Relaxed structures from a DFT study of an adlayer of atomic Mo on Si-terminated tetragonal MoSi2(112)

They can include metastable forms and reference structures, such as a clean host or a free molecule. Learned potentials proposed many of the starting structures, and made any amorphous part.

A slab (Mo36Si60), relaxed in rev-vdW-DF2 with the first 48 atoms held:
96
Lattice="12.8556 0 0 -3.222 9.6417 0 0 0 25" pbc="T T F"
Si 3.178 3.18 6
Si 9.606 3.18 6
Si -0.039 6.394 6
Si 6.389 6.394 6
Si 3.172 9.608 6
Si 9.6 9.608 6
Si 5.609 2.397 6.673
Si 12.036 2.397 6.673
Si 2.392 5.611 6.673
Si 8.82 5.611 6.673
Si -0.825 8.825 6.673
Si 5.603 8.825 6.673
Mo 1.581 1.583 7.321
Mo 8.009 1.583 7.321
Mo 4.793 4.797 7.321
Mo 11.22 4.797 7.321
Mo 1.576 8.011 7.321
Mo 8.004 8.011 7.321
Si 3.982 0.769 7.968
Si 10.41 0.769 7.968
Si 0.765 3.983 7.968
Si 7.193 3.983 7.968
Si 3.977 7.197 7.968
Si 10.404 7.197 7.968
Si 3.196 3.199 8.641
Si 9.624 3.199 8.641
Si -0.02 6.413 8.641
Si 6.407 6.413 8.641
Si 3.191 9.627 8.641
Si 9.619 9.627 8.641
Mo 5.597 2.385 9.289
Mo 12.024 2.385 9.289
Mo 2.38 5.599 9.289
Mo 8.808 5.599 9.289
Mo -0.836 8.813 9.289
Mo 5.591 8.813 9.289
Si 1.57 1.571 9.937
Si 7.997 1.571 9.937
Si 4.781 4.785 9.937
Si 11.209 4.785 9.937
Si 1.564 7.999 9.937
Si 7.992 7.999 9.937
Si 4 0.787 10.609
Si 10.428 0.787 10.609
Si 0.784 4.001 10.609
Si 7.212 4.001 10.609
Si 3.995 7.215 10.609
Si 10.423 7.215 10.609
Mo 3.186 3.187 11.242
Mo 9.611 3.207 11.283
Mo -0.016 6.401 11.264
Mo 6.406 6.401 11.293
Mo 3.179 9.611 11.258
Mo 9.612 9.618 11.289
Si 5.582 2.392 11.871
Si 12 2.365 11.941
Si 8.817 5.608 11.944
Si -0.848 8.812 11.938
Si 2.393 5.607 11.995
Si 5.584 8.779 12.003
Si 8.056 1.591 12.535
Si 1.574 1.59 12.579
Si 4.787 4.849 12.561
Si 11.213 4.81 12.611
Si 1.591 7.989 12.566
Si 8.027 8.017 12.624
Mo 0.817 4.004 13.147
Mo 3.986 0.801 13.201
Mo 10.399 0.79 13.21
Mo 7.209 3.991 13.185
Mo -2.404 7.218 13.194
Mo 3.978 7.192 13.314
Si 6.367 0.036 13.77
Si 3.218 3.232 13.844
Si -0.051 6.416 13.897
Si 12.822 0.012 14
Si 9.732 3.186 14.076
Si 6.462 6.455 14.052
Si 5.629 2.363 14.433
Si -0.691 2.415 14.59
Si -0.849 8.891 14.709
Si 5.756 8.873 14.736
Si 9.156 5.815 14.806
Mo 7.936 1.637 15.049
Mo 2.012 5.268 15.024
Mo 1.757 1.748 15.136
Mo 4.845 4.714 15.075
Mo -1.428 4.758 15.096
Mo 1.591 8.003 15.097
Mo 8.076 8.046 15.111
Mo 7.43 4.18 15.61
Mo 4.135 0.768 15.962
Si 3.821 6.774 16.025
Mo 3.556 9.205 16.134
Mo 3.189 3.423 16.581
Mo 5.496 2.44 16.864

A slab (Mo36Si60), relaxed in rev-vdW-DF2 with the first 48 atoms held:
96
Lattice="12.8556 0 0 -3.222 9.6417 0 0 0 25" pbc="T T F"
Si 3.178 3.18 6
Si 9.606 3.18 6
Si -0.039 6.394 6
Si 6.389 6.394 6
Si 3.172 9.608 6
Si 9.6 9.608 6
Si 5.609 2.397 6.673
Si 12.036 2.397 6.673
Si 2.392 5.611 6.673
Si 8.82 5.611 6.673
Si -0.825 8.825 6.673
Si 5.603 8.825 6.673
Mo 1.581 1.583 7.321
Mo 8.009 1.583 7.321
Mo 4.793 4.797 7.321
Mo 11.22 4.797 7.321
Mo 1.576 8.011 7.321
Mo 8.004 8.011 7.321
Si 3.982 0.769 7.968
Si 10.41 0.769 7.968
Si 0.765 3.983 7.968
Si 7.193 3.983 7.968
Si 3.977 7.197 7.968
Si 10.404 7.197 7.968
Si 3.196 3.199 8.641
Si 9.624 3.199 8.641
Si -0.02 6.413 8.641
Si 6.407 6.413 8.641
Si 3.191 9.627 8.641
Si 9.619 9.627 8.641
Mo 5.597 2.385 9.289
Mo 12.024 2.385 9.289
Mo 2.38 5.599 9.289
Mo 8.808 5.599 9.289
Mo -0.836 8.813 9.289
Mo 5.591 8.813 9.289
Si 1.57 1.571 9.937
Si 7.997 1.571 9.937
Si 4.781 4.785 9.937
Si 11.209 4.785 9.937
Si 1.564 7.999 9.937
Si 7.992 7.999 9.937
Si 4 0.787 10.609
Si 10.428 0.787 10.609
Si 0.784 4.001 10.609
Si 7.212 4.001 10.609
Si 3.995 7.215 10.609
Si 10.423 7.215 10.609
Mo 3.191 3.196 11.278
Mo 9.613 3.18 11.307
Mo -0.038 6.412 11.288
Mo 6.401 6.395 11.256
Mo 3.187 9.611 11.267
Mo 9.604 9.625 11.299
Si 5.599 2.393 11.943
Si 2.376 5.596 11.94
Si 5.58 8.802 11.892
Si 12.023 2.401 11.95
Si 8.796 5.572 11.978
Si -0.839 8.809 11.957
Si 8.036 8.005 12.541
Si 1.595 1.606 12.614
Si 8.011 1.59 12.556
Si 4.802 4.803 12.552
Si 11.22 4.808 12.626
Si 1.576 8.026 12.586
Mo 4.019 0.814 13.172
Mo 10.418 0.769 13.201
Mo 0.784 4.012 13.196
Mo 4.024 7.206 13.204
Mo 10.419 7.231 13.191
Mo 7.193 3.982 13.26
Si 6.356 0.012 13.942
Si 6.458 6.423 13.862
Si 3.191 3.221 13.963
Si 0.044 6.387 14.02
Si 0.052 0.063 14.067
Si 9.622 3.246 14.092
Si 5.573 8.842 14.473
Si 5.527 2.402 14.711
Si -0.585 2.6 14.742
Si 2.401 5.597 14.686
Si -0.577 9.077 14.674
Mo 1.651 1.641 15.102
Mo 8.03 1.563 15.083
Mo -1.624 4.904 15.126
Mo 4.885 4.931 15.081
Mo 1.674 8 15.093
Mo 8.012 8.048 15.095
Si 8.874 5.649 15.233
Mo 10.595 0.945 15.642
Mo -2.217 7.502 15.571
Mo 7.266 3.9 15.885
Mo 4.018 7.296 15.911
Mo 6.637 6.361 16.526
Mo 5.805 8.619 16.898

A slab (Mo36Si60), relaxed in rev-vdW-DF2 with the first 48 atoms held:
96
Lattice="12.8556 0 0 -3.222 9.6417 0 0 0 25" pbc="T T F"
Si 3.178 3.18 6
Si 9.606 3.18 6
Si -0.039 6.394 6
Si 6.389 6.394 6
Si 3.172 9.608 6
Si 9.6 9.608 6
Si 5.609 2.397 6.673
Si 12.036 2.397 6.673
Si 2.392 5.611 6.673
Si 8.82 5.611 6.673
Si -0.825 8.825 6.673
Si 5.603 8.825 6.673
Mo 1.581 1.583 7.321
Mo 8.009 1.583 7.321
Mo 4.793 4.797 7.321
Mo 11.22 4.797 7.321
Mo 1.576 8.011 7.321
Mo 8.004 8.011 7.321
Si 3.982 0.769 7.968
Si 10.41 0.769 7.968
Si 0.765 3.983 7.968
Si 7.193 3.983 7.968
Si 3.977 7.197 7.968
Si 10.404 7.197 7.968
Si 3.196 3.199 8.641
Si 9.624 3.199 8.641
Si -0.02 6.413 8.641
Si 6.407 6.413 8.641
Si 3.191 9.627 8.641
Si 9.619 9.627 8.641
Mo 5.597 2.385 9.289
Mo 12.024 2.385 9.289
Mo 2.38 5.599 9.289
Mo 8.808 5.599 9.289
Mo -0.836 8.813 9.289
Mo 5.591 8.813 9.289
Si 1.57 1.571 9.937
Si 7.997 1.571 9.937
Si 4.781 4.785 9.937
Si 11.209 4.785 9.937
Si 1.564 7.999 9.937
Si 7.992 7.999 9.937
Si 4 0.787 10.609
Si 10.428 0.787 10.609
Si 0.784 4.001 10.609
Si 7.212 4.001 10.609
Si 3.995 7.215 10.609
Si 10.423 7.215 10.609
Mo 3.186 9.609 11.236
Mo 3.194 3.193 11.28
Mo 9.618 3.189 11.302
Mo -0.03 6.407 11.284
Mo 6.401 6.399 11.255
Mo 9.604 9.633 11.29
Si 12.041 2.396 11.945
Si 2.375 5.597 11.946
Si 5.577 8.804 11.879
Si 5.58 2.376 11.956
Si 8.811 5.593 11.967
Si -0.845 8.801 11.97
Si 8.006 1.598 12.498
Si 1.597 1.597 12.609
Si 4.813 4.787 12.565
Si 11.243 4.813 12.641
Si 1.561 8.015 12.574
Si 8.046 8.015 12.552
Mo 4.018 0.782 13.194
Mo 10.409 0.794 13.196
Mo 0.808 4.01 13.196
Mo 7.208 3.955 13.208
Mo 4.003 7.222 13.201
Mo 10.39 7.212 13.221
Si 6.433 6.461 13.827
Si 3.169 9.626 13.819
Si 3.215 3.2 13.958
Si 9.698 3.247 14.035
Si -0.048 6.406 14.026
Si -3.126 9.626 14.05
Si 5.585 8.792 14.458
Si -0.704 8.844 14.623
Si 2.436 5.61 14.695
Si 5.559 2.448 14.809
Si -0.492 2.586 14.759
Si 8.993 5.854 14.886
Mo 8.027 1.507 15.025
Mo 1.74 1.549 15.082
Mo -1.6 4.795 15.13
Mo 4.973 4.917 15.095
Mo 1.736 8.069 15.103
Mo 7.907 8.164 15.075
Mo 10.568 1.098 15.611
Mo 7.582 3.968 15.74
Mo 4.038 7.225 15.991
Mo 6.284 0.286 16.411
Mo 6.777 6.303 16.385
Mo 5.303 8.953 16.89

A slab (Mo36Si60), relaxed in rev-vdW-DF2 with the first 48 atoms held:
96
Lattice="12.8556 0 0 -3.222 9.6417 0 0 0 25" pbc="T T F"
Si 3.178 3.18 6
Si 9.606 3.18 6
Si -0.039 6.394 6
Si 6.389 6.394 6
Si 3.172 9.608 6
Si 9.6 9.608 6
Si 5.609 2.397 6.673
Si 12.036 2.397 6.673
Si 2.392 5.611 6.673
Si 8.82 5.611 6.673
Si -0.825 8.825 6.673
Si 5.603 8.825 6.673
Mo 1.581 1.583 7.321
Mo 8.009 1.583 7.321
Mo 4.793 4.797 7.321
Mo 11.22 4.797 7.321
Mo 1.576 8.011 7.321
Mo 8.004 8.011 7.321
Si 3.982 0.769 7.968
Si 10.41 0.769 7.968
Si 0.765 3.983 7.968
Si 7.193 3.983 7.968
Si 3.977 7.197 7.968
Si 10.404 7.197 7.968
Si 3.196 3.199 8.641
Si 9.624 3.199 8.641
Si -0.02 6.413 8.641
Si 6.407 6.413 8.641
Si 3.191 9.627 8.641
Si 9.619 9.627 8.641
Mo 5.597 2.385 9.289
Mo 12.024 2.385 9.289
Mo 2.38 5.599 9.289
Mo 8.808 5.599 9.289
Mo -0.836 8.813 9.289
Mo 5.591 8.813 9.289
Si 1.57 1.571 9.937
Si 7.997 1.571 9.937
Si 4.781 4.785 9.937
Si 11.209 4.785 9.937
Si 1.564 7.999 9.937
Si 7.992 7.999 9.937
Si 4 0.787 10.609
Si 10.428 0.787 10.609
Si 0.784 4.001 10.609
Si 7.212 4.001 10.609
Si 3.995 7.215 10.609
Si 10.423 7.215 10.609
Mo 3.195 3.187 11.241
Mo 9.604 3.199 11.289
Mo -0.023 6.412 11.277
Mo 6.41 6.396 11.252
Mo 3.176 9.618 11.258
Mo 9.616 9.619 11.269
Si 5.591 2.38 11.888
Si 8.837 5.596 11.93
Si -0.851 8.805 11.945
Si 12.009 2.369 11.968
Si 2.368 5.608 11.991
Si 5.589 8.806 11.995
Si 4.791 4.838 12.489
Si 1.596 8.015 12.546
Si 1.552 1.596 12.56
Si 8.079 1.582 12.595
Si 11.229 4.792 12.612
Si 8.028 8.05 12.605
Mo 3.994 0.806 13.216
Mo 10.444 0.79 13.217
Mo 0.787 3.997 13.173
Mo 7.198 3.995 13.181
Mo 10.438 7.21 13.188
Mo 3.992 7.202 13.285
Si 6.407 0.076 13.785
Si 3.162 3.224 13.794
Si 6.539 6.412 13.781
Si -0.015 6.377 13.954
Si 9.592 9.605 14.02
Si 9.698 3.163 14.092
Si 5.59 2.368 14.506
Si -0.689 2.418 14.603
Si 9.174 5.7 14.715
Si -0.87 8.843 14.698
Si 2.409 5.736 14.808
Mo 4.836 4.758 15.006
Mo 1.739 1.626 15.079
Mo 7.892 1.707 15.114
Mo -1.456 4.744 15.095
Mo 8.022 7.868 15.108
Mo 1.557 8.116 15.052
Si 6.28 9.513 15.47
Mo 7.304 4.339 15.627
Mo 5.51 7.119 15.89
Mo 3.847 8.78 15.933
Mo 4.016 0.838 15.992
Mo 2.912 3.576 16.32
Mo 5.1 2.738 16.907

A slab (Mo38Si60), relaxed in rev-vdW-DF2 with the first 48 atoms held:
98
Lattice="12.8556 0 0 -3.222 9.6417 0 0 0 25" pbc="T T F"
Si 3.178 3.18 6
Si 9.606 3.18 6
Si -0.039 6.394 6
Si 6.389 6.394 6
Si 3.172 9.608 6
Si 9.6 9.608 6
Si 5.609 2.397 6.673
Si 12.036 2.397 6.673
Si 2.392 5.611 6.673
Si 8.82 5.611 6.673
Si -0.825 8.825 6.673
Si 5.603 8.825 6.673
Mo 1.581 1.583 7.321
Mo 8.009 1.583 7.321
Mo 4.793 4.797 7.321
Mo 11.22 4.797 7.321
Mo 1.576 8.011 7.321
Mo 8.004 8.011 7.321
Si 3.982 0.769 7.968
Si 10.41 0.769 7.968
Si 0.765 3.983 7.968
Si 7.193 3.983 7.968
Si 3.977 7.197 7.968
Si 10.404 7.197 7.968
Si 3.196 3.199 8.641
Si 9.624 3.199 8.641
Si -0.02 6.413 8.641
Si 6.407 6.413 8.641
Si 3.191 9.627 8.641
Si 9.619 9.627 8.641
Mo 5.597 2.385 9.289
Mo 12.024 2.385 9.289
Mo 2.38 5.599 9.289
Mo 8.808 5.599 9.289
Mo -0.836 8.813 9.289
Mo 5.591 8.813 9.289
Si 1.57 1.571 9.937
Si 7.997 1.571 9.937
Si 4.781 4.785 9.937
Si 11.209 4.785 9.937
Si 1.564 7.999 9.937
Si 7.992 7.999 9.937
Si 4 0.787 10.609
Si 10.428 0.787 10.609
Si 0.784 4.001 10.609
Si 7.212 4.001 10.609
Si 3.995 7.215 10.609
Si 10.423 7.215 10.609
Mo 6.396 6.394 11.241
Mo 9.611 9.623 11.244
Mo 3.193 3.199 11.311
Mo 9.608 3.173 11.295
Mo -0.048 6.403 11.288
Mo 3.172 9.606 11.286
Si 8.823 5.569 11.835
Si 5.563 8.806 11.852
Si 5.577 2.371 12.005
Si 12.049 2.401 11.955
Si 2.356 5.586 11.987
Si -0.817 8.842 11.953
Si 8.021 8.034 12.489
Si 8.006 1.565 12.604
Si 4.809 4.8 12.596
Si 1.544 8.041 12.61
Si 1.604 1.621 12.656
Si -1.595 4.773 12.663
Mo 10.43 0.747 13.141
Mo 10.405 7.234 13.129
Mo 7.252 4.017 13.21
Mo 4.017 7.215 13.211
Mo 4.024 0.83 13.269
Mo 0.806 4.045 13.27
Si 6.418 6.445 13.849
Si -0.002 0.031 13.861
Si 6.358 0.022 14.009
Si 9.7 3.11 13.958
Si 3.231 3.208 14.091
Si -0.028 6.375 14.087
Si 8.766 5.815 14.311
Si 5.654 8.842 14.363
Si 2.506 5.626 14.709
Si 5.772 2.554 14.791
Mo 1.6 7.996 15.102
Mo 8.011 8.064 15.117
Mo 8.142 1.433 15.187
Mo 1.419 1.518 15.151
Mo 10.944 4.904 15.24
Mo 5.014 5.002 15.158
Mo -1.744 7.989 15.382
Mo 11.181 1.457 15.463
Si -0.047 3.397 15.688
Si 3.301 0.129 15.753
Mo 8.027 4.01 15.816
Mo 3.995 7.531 15.905
Mo 6.561 6.485 16.642
Mo 9.55 9.549 16.616
Mo 9.175 6.085 16.734
Mo 6.018 8.844 16.75

A slab (Mo38Si60), relaxed in rev-vdW-DF2 with the first 48 atoms held:
98
Lattice="12.8556 0 0 -3.222 9.6417 0 0 0 25" pbc="T T F"
Si 3.178 3.18 6
Si 9.606 3.18 6
Si -0.039 6.394 6
Si 6.389 6.394 6
Si 3.172 9.608 6
Si 9.6 9.608 6
Si 5.609 2.397 6.673
Si 12.036 2.397 6.673
Si 2.392 5.611 6.673
Si 8.82 5.611 6.673
Si -0.825 8.825 6.673
Si 5.603 8.825 6.673
Mo 1.581 1.583 7.321
Mo 8.009 1.583 7.321
Mo 4.793 4.797 7.321
Mo 11.22 4.797 7.321
Mo 1.576 8.011 7.321
Mo 8.004 8.011 7.321
Si 3.982 0.769 7.968
Si 10.41 0.769 7.968
Si 0.765 3.983 7.968
Si 7.193 3.983 7.968
Si 3.977 7.197 7.968
Si 10.404 7.197 7.968
Si 3.196 3.199 8.641
Si 9.624 3.199 8.641
Si -0.02 6.413 8.641
Si 6.407 6.413 8.641
Si 3.191 9.627 8.641
Si 9.619 9.627 8.641
Mo 5.597 2.385 9.289
Mo 12.024 2.385 9.289
Mo 2.38 5.599 9.289
Mo 8.808 5.599 9.289
Mo -0.836 8.813 9.289
Mo 5.591 8.813 9.289
Si 1.57 1.571 9.937
Si 7.997 1.571 9.937
Si 4.781 4.785 9.937
Si 11.209 4.785 9.937
Si 1.564 7.999 9.937
Si 7.992 7.999 9.937
Si 4 0.787 10.609
Si 10.428 0.787 10.609
Si 0.784 4.001 10.609
Si 7.212 4.001 10.609
Si 3.995 7.215 10.609
Si 10.423 7.215 10.609
Mo 3.193 3.196 11.278
Mo 9.616 3.184 11.283
Mo -0.037 6.419 11.289
Mo 6.396 6.399 11.255
Mo 3.183 9.612 11.267
Mo 9.618 9.623 11.282
Si 5.59 2.38 11.948
Si 12.018 2.381 11.95
Si 2.381 5.596 11.946
Si 8.801 5.585 11.897
Si -0.83 8.816 11.947
Si 5.57 8.803 11.936
Si 8.016 8.039 12.523
Si 1.603 1.605 12.607
Si 8.01 1.576 12.558
Si 4.801 4.802 12.568
Si 11.247 4.8 12.586
Si 1.577 8.025 12.586
Mo 4.009 0.792 13.204
Mo 10.413 0.756 13.187
Mo 0.784 4.01 13.191
Mo 7.216 4.003 13.219
Mo 4.005 7.217 13.23
Mo 10.409 7.215 13.189
Si 6.441 6.418 13.886
Si 6.376 0.018 13.974
Si 0.024 0.074 14.002
Si 3.215 3.198 13.98
Si 9.657 3.189 13.997
Si 0.03 6.364 14.035
Si 8.842 5.589 14.486
Si 5.637 2.425 14.709
Si -0.639 2.594 14.676
Si 2.424 5.569 14.661
Si 5.624 8.786 14.685
Si -0.643 9.055 14.726
Mo 8.09 1.58 15.097
Mo 1.616 1.653 15.096
Mo 4.918 4.883 15.098
Mo 11.157 4.907 15.11
Mo 1.656 7.994 15.096
Mo 8.084 8.008 15.056
Mo -2.296 7.39 15.67
Mo 10.559 1.018 15.794
Mo 7.351 4.032 15.932
Mo 3.914 7.294 15.959
Mo 6.288 6.683 16.617
Mo 8.613 5.851 16.931
Mo 4.935 9.401 17.075
Mo 7.19 8.855 17.459

A slab (Mo38Si60), relaxed in rev-vdW-DF2 with the first 48 atoms held:
98
Lattice="12.8556 0 0 -3.222 9.6417 0 0 0 25" pbc="T T F"
Si 3.178 3.18 6
Si 9.606 3.18 6
Si -0.039 6.394 6
Si 6.389 6.394 6
Si 3.172 9.608 6
Si 9.6 9.608 6
Si 5.609 2.397 6.673
Si 12.036 2.397 6.673
Si 2.392 5.611 6.673
Si 8.82 5.611 6.673
Si -0.825 8.825 6.673
Si 5.603 8.825 6.673
Mo 1.581 1.583 7.321
Mo 8.009 1.583 7.321
Mo 4.793 4.797 7.321
Mo 11.22 4.797 7.321
Mo 1.576 8.011 7.321
Mo 8.004 8.011 7.321
Si 3.982 0.769 7.968
Si 10.41 0.769 7.968
Si 0.765 3.983 7.968
Si 7.193 3.983 7.968
Si 3.977 7.197 7.968
Si 10.404 7.197 7.968
Si 3.196 3.199 8.641
Si 9.624 3.199 8.641
Si -0.02 6.413 8.641
Si 6.407 6.413 8.641
Si 3.191 9.627 8.641
Si 9.619 9.627 8.641
Mo 5.597 2.385 9.289
Mo 12.024 2.385 9.289
Mo 2.38 5.599 9.289
Mo 8.808 5.599 9.289
Mo -0.836 8.813 9.289
Mo 5.591 8.813 9.289
Si 1.57 1.571 9.937
Si 7.997 1.571 9.937
Si 4.781 4.785 9.937
Si 11.209 4.785 9.937
Si 1.564 7.999 9.937
Si 7.992 7.999 9.937
Si 4 0.787 10.609
Si 10.428 0.787 10.609
Si 0.784 4.001 10.609
Si 7.212 4.001 10.609
Si 3.995 7.215 10.609
Si 10.423 7.215 10.609
Mo 9.611 9.622 11.243
Mo 3.197 3.202 11.29
Mo 9.607 3.18 11.285
Mo -0.037 6.416 11.294
Mo 6.402 6.398 11.262
Mo 3.178 9.605 11.298
Si 12.022 2.39 11.878
Si 2.389 5.61 11.939
Si 8.818 5.577 11.9
Si 5.581 8.812 11.896
Si 5.575 2.37 11.972
Si -0.844 8.814 11.97
Si 8.048 8.018 12.525
Si 1.601 1.6 12.594
Si 8.003 1.565 12.601
Si 4.799 4.805 12.585
Si 11.232 4.799 12.573
Si 1.552 8.028 12.6
Mo 3.963 0.804 13.246
Mo 10.426 0.765 13.164
Mo 0.806 4.04 13.175
Mo 7.224 3.99 13.231
Mo 4.012 7.229 13.219
Mo 10.411 7.199 13.188
Si -0.001 0.025 13.871
Si 6.453 6.417 13.856
Si 6.308 0.028 14.002
Si 3.19 3.22 14.007
Si 9.572 3.118 14.112
Si 0.023 6.333 14.064
Si -0.744 2.56 14.369
Si 8.896 5.598 14.491
Si 5.762 8.829 14.528
Si 5.626 2.431 14.737
Si 2.483 5.634 14.682
Si -0.741 9.111 14.913
Mo 1.378 1.687 15.129
Mo 11.208 4.787 15.09
Mo 4.977 4.922 15.118
Mo 1.584 8.005 15.093
Mo 8.118 8.047 15.111
Mo 8.057 1.422 15.202
Mo -2.16 7.224 15.813
Mo 3.98 7.559 15.826
Mo 10.789 1.129 15.877
Mo 7.405 3.988 15.892
Mo 6.308 6.675 16.523
Mo -3.08 9.488 16.496
Mo 8.564 5.852 16.928
Mo 6.109 9.367 16.966

A slab (Mo38Si60), relaxed in rev-vdW-DF2 with the first 48 atoms held:
98
Lattice="12.8556 0 0 -3.222 9.6417 0 0 0 25" pbc="T T F"
Si 3.178 3.18 6
Si 9.606 3.18 6
Si -0.039 6.394 6
Si 6.389 6.394 6
Si 3.172 9.608 6
Si 9.6 9.608 6
Si 5.609 2.397 6.673
Si 12.036 2.397 6.673
Si 2.392 5.611 6.673
Si 8.82 5.611 6.673
Si -0.825 8.825 6.673
Si 5.603 8.825 6.673
Mo 1.581 1.583 7.321
Mo 8.009 1.583 7.321
Mo 4.793 4.797 7.321
Mo 11.22 4.797 7.321
Mo 1.576 8.011 7.321
Mo 8.004 8.011 7.321
Si 3.982 0.769 7.968
Si 10.41 0.769 7.968
Si 0.765 3.983 7.968
Si 7.193 3.983 7.968
Si 3.977 7.197 7.968
Si 10.404 7.197 7.968
Si 3.196 3.199 8.641
Si 9.624 3.199 8.641
Si -0.02 6.413 8.641
Si 6.407 6.413 8.641
Si 3.191 9.627 8.641
Si 9.619 9.627 8.641
Mo 5.597 2.385 9.289
Mo 12.024 2.385 9.289
Mo 2.38 5.599 9.289
Mo 8.808 5.599 9.289
Mo -0.836 8.813 9.289
Mo 5.591 8.813 9.289
Si 1.57 1.571 9.937
Si 7.997 1.571 9.937
Si 4.781 4.785 9.937
Si 11.209 4.785 9.937
Si 1.564 7.999 9.937
Si 7.992 7.999 9.937
Si 4 0.787 10.609
Si 10.428 0.787 10.609
Si 0.784 4.001 10.609
Si 7.212 4.001 10.609
Si 3.995 7.215 10.609
Si 10.423 7.215 10.609
Mo 6.407 6.398 11.249
Mo 3.174 9.609 11.25
Mo 3.203 3.185 11.253
Mo 9.609 3.202 11.285
Mo -0.033 6.41 11.282
Mo 9.618 9.626 11.274
Si 5.6 2.369 11.94
Si 2.364 5.595 11.94
Si 5.586 8.807 11.889
Si 12.014 2.387 11.96
Si 8.814 5.583 11.985
Si -0.85 8.8 11.97
Si 8.021 1.595 12.514
Si 4.831 4.795 12.523
Si 1.583 1.604 12.557
Si 11.226 4.816 12.629
Si 1.567 8.008 12.574
Si 8.044 8.013 12.566
Mo 4.016 0.809 13.248
Mo 10.41 0.78 13.184
Mo 0.797 4.006 13.198
Mo 7.222 3.958 13.232
Mo 3.987 7.185 13.21
Mo 10.397 7.222 13.232
Si 3.234 3.204 13.821
Si 6.435 6.497 13.811
Si 12.832 0.011 13.926
Si 3.215 9.595 13.854
Si 9.736 3.164 14.019
Si -0.053 6.409 13.994
Si 5.589 8.78 14.48
Si -0.708 2.46 14.634
Si 2.317 5.667 14.638
Si 5.686 2.292 14.699
Si -0.766 8.813 14.708
Si 9.005 5.846 14.922
Mo 8.075 1.461 15.047
Mo 1.718 1.608 15.079
Mo -1.558 4.766 15.109
Mo 5.007 4.799 15.058
Mo 1.702 8.119 15.114
Mo 7.877 8.159 15.091
Mo 7.625 3.899 15.806
Mo 3.962 0.917 16.067
Mo 3.974 7.076 16.093
Mo 2.708 3.712 16.235
Mo 6.745 6.233 16.335
Mo 6.398 0.221 16.533
Mo 5.376 8.644 16.938
Mo 4.865 3.07 16.986

A slab (Mo40Si60), relaxed in rev-vdW-DF2 with the first 48 atoms held:
100
Lattice="12.8556 0 0 -3.222 9.6417 0 0 0 25" pbc="T T F"
Si 3.178 3.18 6
Si 9.606 3.18 6
Si -0.039 6.394 6
Si 6.389 6.394 6
Si 3.172 9.608 6
Si 9.6 9.608 6
Si 5.609 2.397 6.673
Si 12.036 2.397 6.673
Si 2.392 5.611 6.673
Si 8.82 5.611 6.673
Si -0.825 8.825 6.673
Si 5.603 8.825 6.673
Mo 1.581 1.583 7.321
Mo 8.009 1.583 7.321
Mo 4.793 4.797 7.321
Mo 11.22 4.797 7.321
Mo 1.576 8.011 7.321
Mo 8.004 8.011 7.321
Si 3.982 0.769 7.968
Si 10.41 0.769 7.968
Si 0.765 3.983 7.968
Si 7.193 3.983 7.968
Si 3.977 7.197 7.968
Si 10.404 7.197 7.968
Si 3.196 3.199 8.641
Si 9.624 3.199 8.641
Si -0.02 6.413 8.641
Si 6.407 6.413 8.641
Si 3.191 9.627 8.641
Si 9.619 9.627 8.641
Mo 5.597 2.385 9.289
Mo 12.024 2.385 9.289
Mo 2.38 5.599 9.289
Mo 8.808 5.599 9.289
Mo -0.836 8.813 9.289
Mo 5.591 8.813 9.289
Si 1.57 1.571 9.937
Si 7.997 1.571 9.937
Si 4.781 4.785 9.937
Si 11.209 4.785 9.937
Si 1.564 7.999 9.937
Si 7.992 7.999 9.937
Si 4 0.787 10.609
Si 10.428 0.787 10.609
Si 0.784 4.001 10.609
Si 7.212 4.001 10.609
Si 3.995 7.215 10.609
Si 10.423 7.215 10.609
Mo 3.198 3.19 11.304
Mo 9.616 3.185 11.282
Mo -0.03 6.412 11.298
Mo 6.391 6.394 11.27
Mo 3.176 9.613 11.269
Mo 9.606 9.623 11.256
Si 5.583 2.371 11.945
Si 12.019 2.384 11.922
Si 8.808 5.586 11.896
Si 5.584 8.794 11.925
Si 2.379 5.616 11.956
Si -0.85 8.801 11.964
Si 1.575 1.614 12.545
Si 8.041 1.582 12.54
Si 8.02 8.001 12.533
Si 4.796 4.786 12.607
Si 11.238 4.816 12.579
Si 1.557 8.043 12.607
Mo 3.969 0.803 13.23
Mo 10.45 0.761 13.196
Mo 0.792 4.019 13.205
Mo 7.216 3.99 13.222
Mo 10.394 7.213 13.203
Mo 4.006 7.23 13.261
Si 6.414 6.374 13.885
Si -3.198 9.577 13.887
Si 3.233 9.624 13.874
Si 9.634 3.204 14.02
Si 3.113 3.296 14.032
Si -0.025 6.407 14.043
Si 8.863 5.589 14.496
Si 5.794 2.413 14.636
Si -0.758 2.676 14.572
Si 2.437 5.672 14.729
Si 5.673 8.744 14.685
Si -0.79 8.907 14.812
Mo 8.127 1.507 15.089
Mo 1.458 1.585 15.081
Mo 11.17 4.888 15.099
Mo 8.076 7.964 15.114
Mo 4.948 4.791 15.189
Mo 1.666 8.178 15.155
Mo 10.87 0.884 15.695
Mo 3.891 1.398 15.773
Mo 7.425 3.936 16.021
Mo -2.28 7.272 16.034
Mo 3.968 7.312 16.069
Mo 6.205 0.415 16.538
Mo 6.307 6.601 16.543
Mo -2.874 9.411 16.603
Mo 8.556 5.795 16.968
Mo 5.1 9.294 17.088
